Relaxed surfaces of SnIrTe (P21/c)

Miller indices refer to the conventional cell with roughly a = 6.7 Å, b = 6.6 Å, c = 6.7 Å, beta = 115.0°. A slab's termination, or an adsorbate's site, needn't be the most stable one. Unless it was free, the lattice is the bulk crystal's, which may come from another functional.

A (100) slab (8 Ir, 8 Sn and 8 Te atoms), relaxed in r2SCAN:
24
Lattice="6.6065 0 0 0 6.752 0 0 0 24.6474" pbc="T T F"
Te 0.873 0.035 7.044
Te 2.43 3.412 7.044
Ir 3.189 1.036 7.818
Ir 0.114 4.412 7.818
Sn 5.627 2.013 8.295
Sn 4.282 5.39 8.295
Sn 2.264 1.137 10.171
Sn 1.039 4.513 10.171
Ir 6.584 2.172 10.971
Ir 3.326 5.548 10.971
Te 4.155 3.105 11.349
Te 5.754 6.481 11.349
Te 0.852 3.034 13.298
Te 2.451 6.41 13.298
Ir 0.023 0.591 13.677
Ir 3.28 3.967 13.677
Sn 4.342 1.626 14.476
Sn 5.567 5.002 14.476
Sn 0.979 0.749 16.353
Sn 2.324 4.125 16.353
Ir 3.417 1.727 16.829
Ir 6.493 5.103 16.829
Te 5.733 2.727 17.603
Te 4.177 6.103 17.603

A (100) slab (8 Ir, 8 Sn and 8 Te atoms), relaxed in r2SCAN:
24
Lattice="6.6065 0 0 0 6.752 0 0 0 24.8522" pbc="T T F"
Sn 1.034 1.782 7.434
Sn 2.269 5.158 7.434
Ir 3.263 2.895 8.112
Ir 0.04 6.271 8.112
Te 4.211 0.462 8.254
Te 5.699 3.838 8.254
Te 0.877 0.274 10.404
Te 2.426 3.65 10.404
Ir 3.308 1.212 10.715
Ir 6.602 4.588 10.715
Sn 5.65 2.23 11.564
Sn 4.26 5.606 11.564
Sn 2.347 1.146 13.288
Sn 0.956 4.522 13.288
Ir 0.004 2.164 14.137
Ir 3.299 5.54 14.137
Te 4.181 3.102 14.448
Te 5.729 6.478 14.448
Te 0.907 2.914 16.598
Te 2.396 6.29 16.598
Ir 6.567 0.481 16.74
Ir 3.343 3.857 16.74
Sn 4.338 1.594 17.418
Sn 5.572 4.97 17.418

A (001) slab (8 Ir, 8 Sn and 8 Te atoms), relaxed in r2SCAN:
24
Lattice="6.6065 0 0 0 6.7025 0 0 0 25.2094" pbc="T T F"
Te 4.197 3.17 7.307
Sn 5.593 0.099 7.582
Ir 3.373 5.568 7.919
Te 0.942 4.747 8.277
Ir 6.522 2.342 8.37
Sn 2.35 1.238 8.658
Sn 4.253 5.403 10.341
Te 5.725 1.809 10.691
Ir 0.007 4.263 10.778
Ir 3.296 1.01 11.338
Te 2.421 3.454 11.468
Sn 0.956 6.534 11.882
Sn 5.651 4.087 13.327
Te 4.186 0.465 13.742
Ir 3.311 2.91 13.871
Ir 6.599 6.359 14.431
Te 0.882 2.11 14.518
Sn 2.354 5.219 14.868
Sn 4.257 2.681 16.551
Ir 0.084 1.577 16.84
Te 5.664 5.874 16.933
Ir 3.233 5.054 17.291
Sn 1.014 3.82 17.627
Te 2.409 0.749 17.903

A (010) slab (8 Ir, 8 Sn and 8 Te atoms), relaxed in r2SCAN:
24
Lattice="6.7025 0 0 -2.7832 6.1517 0 0 0 26.1501" pbc="T T F"
Te 1.723 1.093 7.181
Sn 4.435 3.611 7.205
Ir 4.087 1.231 8.295
Ir -0.329 5.011 8.273
Te 2.182 5.005 8.847
Sn -0.154 2.349 9.06
Sn -1.591 5.475 10.492
Te 3.472 1.978 10.6
Ir 1.004 1.834 11.443
Ir 2.858 4.36 11.412
Te 0.394 4.237 12.265
Sn 5.432 0.722 12.398
Sn 4.041 3.797 13.752
Te 1.785 1.161 13.885
Ir 4.249 1.284 14.738
Ir -0.387 4.91 14.707
Te 2.08 5.053 15.55
Sn -0.199 2.399 15.658
Sn -1.546 5.425 17.09
Te 3.574 1.929 17.303
Ir 1.063 1.935 17.877
Ir 2.696 4.307 17.855
Sn 5.827 0.535 18.946
Te 0.331 4.169 18.969

A (11-1) slab (12 Ir, 12 Sn and 12 Te atoms), relaxed in r2SCAN:
36
Lattice="7.2941 0 0 -3.6013 8.6948 0 0 0 26.9423" pbc="T T F"
Te -1.724 7.951 7.264
Sn 1.776 7.989 7.811
Te 3.762 4.425 8.185
Sn -0.078 4.237 8.814
Ir 3.958 6.969 9.1
Ir 2.146 2.661 9.242
Ir 5.157 2.512 9.302
Ir -0.302 6.878 9.254
Sn 0.093 0.972 9.54
Te 3.53 0.666 10.142
Sn 1.915 6.698 10.837
Te -1.962 6.297 11.175
Te 1.919 3.826 11.487
Sn 5.377 3.418 11.768
Te 0.063 0.725 12.542
Sn 3.54 0.482 13.068
Ir 0.236 3.238 13.393
Ir 2.099 7.59 13.397
Ir 3.365 3.127 13.549
Ir -2.099 7.469 13.545
Sn 0.061 5.883 13.874
Te 3.538 5.639 14.4
Sn 5.518 2.946 15.174
Te 1.683 2.539 15.455
Te 5.563 0.067 15.767
Sn -1.915 8.361 16.105
Te 0.071 5.698 16.8
Sn 3.508 5.393 17.403
Ir -1.556 3.852 17.641
Ir 1.455 3.703 17.7
Ir 0.302 8.181 17.689
Ir 3.336 8.09 17.842
Sn 3.679 2.127 18.129
Te -0.161 1.94 18.758
Sn -1.776 7.07 19.131
Te 1.724 7.108 19.678
